Relaxed point defects in Bi4GeSe7 (P-3m1)

Each is one defect in a periodic cell, named by the atoms that it adds and removes. Nearby atoms may have rearranged, and its site needn't be the most stable one. Unless it was free, the lattice is the bulk crystal's, which may come from another functional.

One Se vacancy (Bi28Ge7Se48, charge +2), relaxed in r2SCAN+rVV10:
83
Lattice="8.227 7.1248 0 10.2838 -3.5624 0 2.0568 3.5624 -22.8265" pbc="T T T"
Ge 14.369 3.45 -22.698
Ge 12.242 7.198 -22.723
Ge 16.554 7.189 -22.729
Se 10.152 1.124 -21.34
Se 8.216 4.725 -21.286
Se 12.333 4.723 -21.269
Se 16.458 4.737 -21.27
Se 4.121 4.862 -21.335
Se 10.401 8.24 -21.339
Se 14.385 8.323 -21.255
Bi 8.205 2.372 -19.272
Bi 6.195 5.936 -19.272
Bi 10.295 5.903 -19.263
Bi 14.403 5.921 -19.315
Bi 4.125 2.347 -19.213
Bi 12.354 2.381 -19.207
Bi 18.488 5.917 -19.229
Se 12.333 -0.028 -17.686
Se 6.169 3.545 -17.693
Se 10.282 3.539 -17.692
Se 14.389 3.533 -17.701
Se 8.236 7.098 -17.696
Se 12.348 7.095 -17.704
Se 16.458 7.072 -17.71
Se 6.173 1.21 -14.929
Se 10.277 1.211 -14.927
Se 14.394 1.207 -14.925
Se 8.227 4.774 -14.925
Se 12.343 4.773 -14.924
Se 16.45 4.766 -14.927
Se 10.285 8.336 -14.929
Bi 4.111 2.381 -13.351
Bi 18.506 5.945 -13.352
Bi 8.223 2.386 -13.348
Bi 12.335 2.382 -13.349
Bi 6.166 5.943 -13.347
Bi 10.281 5.947 -13.348
Bi 14.396 5.944 -13.347
Se 8.23 0.004 -11.409
Se 12.332 0.004 -11.405
Se 6.166 3.563 -11.406
Se 10.288 3.569 -11.405
Se 14.394 3.561 -11.408
Se 8.224 7.125 -11.415
Se 12.341 7.125 -11.41
Bi 2.058 1.181 -9.478
Bi 6.169 1.182 -9.474
Bi 10.28 1.185 -9.465
Bi 14.4 1.181 -9.47
Bi 8.225 4.747 -9.477
Bi 12.343 4.748 -9.465
Bi 16.456 4.747 -9.476
Se 10.282 -1.208 -7.901
Se 4.11 2.341 -7.891
Se 8.204 2.368 -7.885
Se 12.34 2.356 -7.897
Se 6.171 5.921 -7.898
Se 10.278 5.92 -7.899
Se 14.414 5.927 -7.883
Se 12.347 0 -5.173
Se 10.265 3.59 -5.178
Se 14.407 3.598 -5.173
Se 4.117 -0.079 -5.091
Se 8.339 0.101 -5.075
Se 6.052 3.635 -5.083
Se 8.227 7.157 -5.128
Bi 10.311 1.213 -3.606
Bi 14.375 1.204 -3.614
Bi 12.34 4.744 -3.643
Bi 2.018 1.193 -3.547
Bi 16.463 4.741 -3.536
Bi 8.244 4.79 -3.54
Bi 6.168 1.205 -3.438
Se 10.27 -1.217 -1.59
Se 6.175 -1.144 -1.584
Se 4.167 2.368 -1.577
Se 8.191 2.365 -1.585
Se 16.491 2.397 -1.594
Se 10.231 5.965 -1.598
Ge 8.232 7.121 -0.156
Ge 4.177 0.016 -0.015
Ge 8.202 0.029 -0.041
Ge 6.137 3.523 -0.048

One Se vacancy (Bi28Ge7Se48), relaxed in r2SCAN+rVV10:
83
Lattice="8.227 7.1248 0 10.2838 -3.5624 0 2.0568 3.5624 -22.8265" pbc="T T T"
Ge 14.401 3.559 -22.821
Ge 12.337 7.121 -22.822
Ge 16.453 7.133 -22.82
Se 10.276 1.177 -21.27
Se 4.111 4.738 -21.268
Se 8.225 4.738 -21.272
Se 12.34 4.74 -21.268
Se 16.448 4.739 -21.271
Se 10.282 8.301 -21.27
Se 14.398 8.298 -21.27
Bi 4.121 2.362 -19.3
Bi 8.235 2.364 -19.302
Bi 12.346 2.362 -19.3
Bi 6.177 5.923 -19.302
Bi 10.29 5.925 -19.302
Bi 14.405 5.924 -19.303
Bi 18.517 5.927 -19.303
Se 12.343 -0.03 -17.727
Se 6.171 3.531 -17.726
Se 10.287 3.538 -17.723
Se 14.399 3.531 -17.729
Se 8.227 7.1 -17.73
Se 12.341 7.095 -17.729
Se 16.459 7.099 -17.727
Se 6.154 1.188 -14.919
Se 10.285 1.218 -14.932
Se 14.414 1.199 -14.933
Se 8.219 4.793 -14.948
Se 12.365 4.783 -14.929
Se 16.448 4.789 -14.931
Se 10.281 8.332 -14.928
Bi 8.2 2.411 -13.382
Bi 12.358 2.372 -13.381
Bi 6.174 5.949 -13.367
Bi 18.503 5.95 -13.364
Bi 10.296 5.959 -13.358
Bi 4.107 2.345 -13.314
Bi 14.421 5.95 -13.314
Se 12.343 0.003 -11.429
Se 8.27 0.067 -11.372
Se 6.123 3.585 -11.375
Se 10.271 3.555 -11.414
Se 14.4 3.565 -11.414
Se 8.234 7.125 -11.418
Se 12.342 7.082 -11.405
Bi 10.406 1.254 -9.488
Bi 14.28 1.258 -9.474
Bi 12.336 4.523 -9.457
Bi 8.216 4.741 -9.462
Bi 2.076 1.154 -9.448
Bi 6.158 1.166 -9.445
Bi 16.474 4.765 -9.433
Se 10.315 -1.174 -7.913
Se 8.264 2.336 -7.931
Se 4.1 2.411 -7.918
Se 6.126 5.923 -7.919
Se 10.315 5.864 -7.921
Se 14.374 5.875 -7.913
Se 4.108 0.033 -5.107
Se 8.221 0.03 -5.104
Se 12.335 0.058 -5.114
Se 6.168 3.593 -5.104
Se 10.301 3.578 -5.114
Se 14.364 3.575 -5.12
Se 8.223 7.153 -5.112
Bi 2.048 1.204 -3.536
Bi 6.16 1.201 -3.529
Bi 10.276 1.203 -3.52
Bi 14.387 1.203 -3.525
Bi 8.219 4.762 -3.53
Bi 12.33 4.76 -3.527
Bi 16.443 4.762 -3.542
Se 6.176 -1.173 -1.553
Se 10.276 -1.183 -1.56
Se 4.112 2.384 -1.552
Se 8.227 2.391 -1.553
Se 12.34 2.389 -1.553
Se 16.465 2.385 -1.557
Se 10.282 5.959 -1.556
Ge 4.114 0.007 -0.001
Ge 8.22 -0.004 -0.002
Ge 6.176 3.566 -0.001
Ge 8.228 7.124 -0.007

One Se vacancy (Bi28Ge7Se48, charge +1, atomic moments summing to 0.6 μB), relaxed in r2SCAN+rVV10:
83
Lattice="8.227 7.1248 0 10.2838 -3.5624 0 2.0568 3.5624 -22.8265" pbc="T T T"
Ge 12.21 7.176 -22.78
Ge 16.546 7.24 -22.797
Ge 14.426 3.447 -22.748
Se 10.176 1.138 -21.347
Se 8.216 4.735 -21.276
Se 12.336 4.738 -21.282
Se 16.449 4.724 -21.283
Se 4.127 4.844 -21.337
Se 10.37 8.255 -21.347
Se 14.404 8.321 -21.27
Bi 14.399 5.924 -19.353
Bi 4.131 2.35 -19.259
Bi 8.198 2.373 -19.311
Bi 12.346 2.395 -19.254
Bi 6.195 5.941 -19.309
Bi 10.295 5.901 -19.308
Bi 18.486 5.916 -19.26
Se 12.335 -0.023 -17.728
Se 6.166 3.542 -17.72
Se 10.284 3.543 -17.721
Se 14.383 3.539 -17.731
Se 8.238 7.1 -17.721
Se 12.353 7.101 -17.736
Se 16.455 7.076 -17.738
Se 6.173 1.206 -14.93
Se 10.28 1.208 -14.929
Se 14.395 1.204 -14.927
Se 8.228 4.769 -14.928
Se 12.343 4.77 -14.927
Se 16.454 4.764 -14.931
Se 10.286 8.334 -14.931
Bi 4.112 2.377 -13.352
Bi 12.337 2.379 -13.35
Bi 10.282 5.943 -13.35
Bi 18.508 5.94 -13.352
Bi 8.224 2.381 -13.349
Bi 6.168 5.941 -13.349
Bi 14.397 5.941 -13.349
Se 8.229 0 -11.406
Se 12.336 -0.001 -11.404
Se 6.168 3.559 -11.402
Se 10.287 3.565 -11.403
Se 14.397 3.559 -11.406
Se 8.226 7.122 -11.41
Se 12.343 7.121 -11.407
Bi 2.06 1.179 -9.464
Bi 6.172 1.18 -9.461
Bi 10.281 1.182 -9.46
Bi 14.4 1.175 -9.459
Bi 8.229 4.742 -9.463
Bi 12.349 4.745 -9.457
Bi 16.458 4.741 -9.46
Se 10.284 -1.209 -7.887
Se 4.112 2.342 -7.88
Se 8.213 2.36 -7.88
Se 12.339 2.352 -7.892
Se 6.17 5.914 -7.885
Se 10.285 5.915 -7.889
Se 14.412 5.92 -7.873
Se 4.115 -0.063 -5.052
Se 12.342 0.023 -5.133
Se 10.268 3.573 -5.147
Se 14.386 3.578 -5.148
Se 8.231 7.153 -5.119
Se 8.319 0.108 -5.026
Se 6.067 3.635 -5.036
Bi 12.326 4.622 -3.564
Bi 2.044 1.18 -3.544
Bi 6.171 1.212 -3.504
Bi 10.423 1.278 -3.488
Bi 14.258 1.271 -3.515
Bi 8.214 4.774 -3.535
Bi 16.465 4.775 -3.548
Se 6.186 -1.165 -1.567
Se 10.25 -1.203 -1.583
Se 4.133 2.37 -1.554
Se 8.213 2.391 -1.563
Se 16.49 2.394 -1.577
Se 10.254 5.973 -1.575
Ge 8.222 7.123 -0.135
Ge 4.143 0.011 -0.03
Ge 8.215 0.005 -0.048
Ge 6.137 3.541 -0.047

One Se vacancy (Bi28Ge7Se48, charge +2), relaxed in HSE06:
83
Lattice="8.227 7.1248 0 10.2838 -3.5624 0 2.0568 3.5624 -22.8265" pbc="T T T"
Ge 12.36 7.175 -22.655
Ge 14.362 3.609 -22.58
Ge 16.407 7.132 -22.632
Se 10.024 1.105 -21.348
Se 8.203 4.721 -21.285
Se 12.416 4.746 -21.253
Se 16.391 4.79 -21.261
Se 4.187 4.962 -21.34
Se 10.487 8.161 -21.336
Se 14.379 8.27 -21.244
Bi 4.112 2.355 -19.25
Bi 8.239 2.354 -19.28
Bi 6.156 5.904 -19.286
Bi 14.404 5.926 -19.316
Bi 18.499 5.912 -19.258
Bi 10.304 5.956 -19.251
Bi 12.347 2.385 -19.248
Se 12.331 -0.023 -17.758
Se 14.346 3.5 -17.752
Se 10.292 3.52 -17.741
Se 6.145 3.55 -17.748
Se 8.259 7.113 -17.74
Se 16.525 7.053 -17.749
Se 12.33 7.155 -17.735
Se 6.174 1.209 -14.888
Se 10.282 1.21 -14.88
Se 14.389 1.204 -14.879
Se 8.227 4.772 -14.885
Se 12.338 4.773 -14.885
Se 16.451 4.762 -14.888
Se 10.284 8.34 -14.881
Bi 4.109 2.38 -13.331
Bi 8.223 2.384 -13.335
Bi 12.335 2.382 -13.331
Bi 6.163 5.941 -13.334
Bi 10.28 5.947 -13.334
Bi 14.393 5.943 -13.337
Bi 18.504 5.945 -13.333
Se 8.225 0.002 -11.419
Se 12.332 0.002 -11.413
Se 6.167 3.56 -11.413
Se 10.287 3.569 -11.41
Se 14.395 3.561 -11.414
Se 8.222 7.124 -11.422
Se 12.345 7.121 -11.42
Bi 2.059 1.177 -9.502
Bi 6.17 1.18 -9.491
Bi 10.283 1.184 -9.494
Bi 14.4 1.182 -9.496
Bi 8.224 4.747 -9.499
Bi 12.342 4.746 -9.493
Bi 16.458 4.749 -9.501
Se 10.29 -1.21 -7.956
Se 12.339 2.354 -7.953
Se 6.167 5.926 -7.95
Se 10.278 5.913 -7.952
Se 4.108 2.344 -7.945
Se 8.213 2.363 -7.941
Se 14.41 5.921 -7.936
Se 12.358 0.01 -5.112
Se 10.292 3.549 -5.107
Se 14.353 3.596 -5.115
Se 8.238 7.162 -5.073
Se 4.079 -0.118 -5.039
Se 8.401 0.095 -5.029
Se 6.015 3.68 -5.039
Bi 10.345 1.183 -3.58
Bi 14.372 1.245 -3.592
Bi 12.3 4.732 -3.617
Bi 2.029 1.151 -3.516
Bi 8.214 4.799 -3.496
Bi 16.488 4.779 -3.5
Bi 6.173 1.219 -3.432
Se 10.211 -1.264 -1.586
Se 6.196 -1.092 -1.593
Se 8.152 2.338 -1.588
Se 4.256 2.351 -1.581
Se 16.531 2.379 -1.593
Se 10.173 5.977 -1.597
Ge 8.215 7.1 -0.251
Ge 8.1 -0.077 -0.105
Ge 6.242 3.449 -0.127
Ge 4.227 0.193 -0.018

One Se vacancy (Bi28Ge7Se48, charge +1, atomic moments summing to 0.6 μB), relaxed in HSE06:
83
Lattice="8.227 7.1248 0 10.2838 -3.5624 0 2.0568 3.5624 -22.8265" pbc="T T T"
Ge 12.195 7.109 -22.724
Ge 16.461 7.319 -22.731
Ge 14.497 3.511 -22.637
Se 10.089 1.151 -21.336
Se 8.196 4.729 -21.267
Se 12.381 4.744 -21.282
Se 16.417 4.727 -21.27
Se 4.19 4.904 -21.329
Se 10.421 8.191 -21.33
Se 14.418 8.308 -21.256
Bi 14.405 5.922 -19.392
Bi 4.126 2.353 -19.268
Bi 8.194 2.358 -19.331
Bi 12.341 2.408 -19.257
Bi 6.18 5.932 -19.327
Bi 10.317 5.922 -19.317
Bi 18.5 5.907 -19.264
Se 12.334 -0.024 -17.773
Se 6.139 3.539 -17.765
Se 10.3 3.532 -17.765
Se 14.357 3.527 -17.778
Se 8.267 7.113 -17.768
Se 12.347 7.128 -17.783
Se 16.494 7.053 -17.789
Se 6.173 1.206 -14.884
Se 10.283 1.208 -14.881
Se 14.393 1.206 -14.879
Se 8.228 4.77 -14.884
Se 12.34 4.772 -14.879
Se 16.454 4.763 -14.884
Se 10.286 8.336 -14.88
Bi 4.111 2.38 -13.329
Bi 8.224 2.379 -13.333
Bi 12.338 2.379 -13.33
Bi 6.168 5.94 -13.331
Bi 10.28 5.945 -13.331
Bi 14.394 5.943 -13.332
Bi 18.507 5.941 -13.33
Se 8.226 0 -11.411
Se 12.338 -0.001 -11.409
Se 6.17 3.558 -11.407
Se 10.285 3.566 -11.407
Se 14.399 3.561 -11.409
Se 8.223 7.124 -11.413
Se 12.343 7.123 -11.412
Bi 2.06 1.181 -9.489
Bi 6.173 1.182 -9.484
Bi 10.283 1.183 -9.492
Bi 14.402 1.178 -9.491
Bi 8.228 4.744 -9.49
Bi 12.348 4.745 -9.488
Bi 16.458 4.745 -9.485
Se 12.339 2.353 -7.95
Se 10.288 -1.208 -7.941
Se 4.11 2.347 -7.935
Se 8.22 2.359 -7.935
Se 6.168 5.919 -7.937
Se 10.283 5.913 -7.942
Se 14.406 5.918 -7.928
Se 12.343 0.043 -5.1
Se 10.291 3.546 -5.107
Se 14.342 3.562 -5.118
Se 8.24 7.156 -5.063
Se 4.098 -0.072 -4.998
Se 8.331 0.104 -4.98
Se 6.056 3.642 -4.994
Bi 12.312 4.592 -3.568
Bi 2.056 1.133 -3.514
Bi 6.168 1.223 -3.5
Bi 10.436 1.274 -3.512
Bi 14.249 1.289 -3.544
Bi 8.178 4.781 -3.483
Bi 16.487 4.809 -3.504
Se 10.19 -1.251 -1.582
Se 6.196 -1.134 -1.551
Se 16.534 2.378 -1.58
Se 10.207 6.001 -1.581
Se 4.2 2.367 -1.534
Se 8.185 2.374 -1.547
Ge 8.214 7.098 -0.249
Ge 8.168 -0.079 -0.084
Ge 6.189 3.477 -0.089
Ge 4.17 0.142 -0.013

One Se vacancy (Bi28Ge7Se48), relaxed in HSE06:
83
Lattice="8.227 7.1248 0 10.2838 -3.5624 0 2.0568 3.5624 -22.8265" pbc="T T T"
Ge 12.077 7.063 -22.752
Ge 16.508 7.4 -22.768
Ge 14.598 3.415 -22.695
Se 10.149 1.172 -21.323
Se 4.184 4.852 -21.312
Se 10.37 8.223 -21.312
Se 8.203 4.746 -21.223
Se 16.431 4.681 -21.236
Se 12.307 4.763 -21.246
Se 14.457 8.35 -21.232
Bi 8.178 2.376 -19.35
Bi 14.395 5.918 -19.406
Bi 4.138 2.345 -19.253
Bi 6.206 5.943 -19.338
Bi 10.308 5.9 -19.341
Bi 12.335 2.423 -19.238
Bi 18.492 5.903 -19.245
Se 12.333 -0.024 -17.759
Se 6.148 3.52 -17.753
Se 14.362 3.548 -17.774
Se 12.36 7.119 -17.786
Se 16.468 7.061 -17.798
Se 10.315 3.553 -17.748
Se 8.237 7.125 -17.75
Se 6.178 1.202 -14.885
Se 10.288 1.206 -14.885
Se 14.4 1.207 -14.884
Se 8.231 4.769 -14.885
Se 12.343 4.772 -14.88
Se 16.457 4.764 -14.885
Se 10.288 8.332 -14.884
Bi 4.116 2.377 -13.333
Bi 8.227 2.375 -13.334
Bi 12.342 2.378 -13.334
Bi 6.173 5.942 -13.333
Bi 10.283 5.942 -13.333
Bi 14.398 5.941 -13.331
Bi 18.511 5.938 -13.333
Se 8.229 -0.002 -11.412
Se 12.348 -0.006 -11.416
Se 6.175 3.555 -11.41
Se 10.285 3.562 -11.413
Se 14.404 3.562 -11.411
Se 8.227 7.124 -11.41
Se 12.347 7.124 -11.412
Bi 2.063 1.183 -9.487
Bi 6.177 1.181 -9.486
Bi 10.286 1.182 -9.496
Bi 14.404 1.176 -9.493
Bi 8.237 4.741 -9.488
Bi 12.352 4.742 -9.493
Bi 16.459 4.738 -9.48
Se 12.342 2.352 -7.953
Se 10.292 -1.208 -7.938
Se 8.236 2.35 -7.938
Se 4.117 2.355 -7.936
Se 6.173 5.913 -7.934
Se 10.287 5.912 -7.941
Se 14.399 5.911 -7.931
Se 12.346 0.067 -5.1
Se 14.347 3.547 -5.121
Se 10.31 3.555 -5.123
Se 8.234 7.15 -5.052
Se 4.085 0.02 -5.04
Se 8.24 0.057 -5.016
Se 6.163 3.59 -5.048
Bi 6.16 1.23 -3.635
Bi 2.082 1.113 -3.514
Bi 10.533 1.339 -3.506
Bi 14.055 1.394 -3.452
Bi 12.325 4.489 -3.542
Bi 8.121 4.742 -3.511
Bi 16.479 4.837 -3.52
Se 10.177 -1.229 -1.574
Se 16.534 2.355 -1.57
Se 10.263 6.026 -1.564
Se 6.192 -1.165 -1.528
Se 4.146 2.389 -1.503
Se 8.202 2.398 -1.517
Ge 8.21 7.106 -0.236
Ge 8.213 -0.092 -0.071
Ge 6.184 3.515 -0.072
Ge 4.096 0.082 -0.021

One Se vacancy (Bi28Ge7Se48), relaxed in r2SCAN+D4:
83
Lattice="-8.2492 -7.144 0 -2.0623 10.716 0 -4.1246 0 -22.9833" pbc="T T T"
Ge -10.277 -3.398 -22.822
Ge -12.277 -0.115 -22.786
Ge -8.435 -0.056 -22.822
Se -12.304 -2.352 -21.358
Se -8.313 -2.327 -21.356
Se -10.337 1.11 -21.353
Se -6.198 1.21 -21.36
Se -12.375 4.771 -21.356
Se -8.237 4.761 -21.448
Se -6.178 8.294 -21.365
Bi -6.012 -1.085 -19.471
Bi -12.559 2.496 -19.46
Bi -10.321 -1.198 -19.351
Bi -4.145 2.121 -19.445
Bi -8.234 2.361 -19.36
Bi -10.35 5.954 -19.354
Bi -6.179 5.975 -19.355
Se -10.346 -3.65 -17.868
Se -8.165 0 -17.876
Se -12.419 0.064 -17.865
Se -6.157 3.506 -17.882
Se -10.385 3.568 -17.887
Se -8.225 7.206 -17.89
Se -10.327 -5.968 -15.019
Se -8.248 -2.382 -15.016
Se -10.307 1.187 -15.017
Se -6.163 1.178 -15.02
Se -8.247 4.762 -15.027
Se -4.121 4.763 -15.017
Se -6.187 8.357 -15.019
Bi -8.244 -4.764 -13.464
Bi -10.309 -1.192 -13.452
Bi -6.182 -1.19 -13.453
Bi -12.374 2.38 -13.454
Bi -8.247 2.382 -13.464
Bi -4.121 2.377 -13.454
Bi -6.185 5.949 -13.464
Se -10.303 -3.573 -11.506
Se -8.249 0.006 -11.504
Se -4.121 -0.001 -11.506
Se -10.298 3.566 -11.514
Se -6.185 3.583 -11.514
Se -8.255 7.134 -11.512
Se -4.126 7.136 -11.506
Bi -8.247 -2.383 -9.567
Bi -10.309 1.189 -9.566
Bi -6.186 1.189 -9.562
Bi -2.058 1.192 -9.562
Bi -8.247 4.761 -9.566
Bi -4.122 4.763 -9.564
Bi -6.184 8.334 -9.562
Se -8.244 -4.763 -8.001
Se -10.309 -1.19 -8.001
Se -6.184 -1.187 -8.007
Se -8.25 2.378 -8
Se -4.117 2.377 -8
Se -6.185 5.951 -7.999
Se -4.127 9.525 -8.002
Se -6.18 -3.541 -5.094
Se -8.232 -0.013 -5.093
Se -4.14 -0.002 -5.087
Se -6.188 3.54 -5.103
Se -10.318 3.574 -5.076
Se -2.026 3.582 -5.094
Se -4.14 7.17 -5.093
Bi -8.235 -2.405 -3.586
Bi -4.098 -2.35 -3.566
Bi -6.216 1.206 -3.579
Bi -10.334 1.218 -3.492
Bi -2.029 1.194 -3.491
Bi -8.261 4.747 -3.495
Bi -4.127 4.765 -3.521
Se -8.26 -4.822 -1.603
Se -2.001 -1.189 -1.599
Se -8.269 2.45 -1.598
Se -6.139 5.93 -1.554
Se -6.172 -1.193 -1.455
Se -4.145 2.442 -1.542
Se -2.11 5.922 -1.548
Ge -10.293 3.607 -0.182
Ge -6.141 3.707 -0.071
Ge -2.249 3.574 -0.007
Ge -4.01 7.028 -0.041
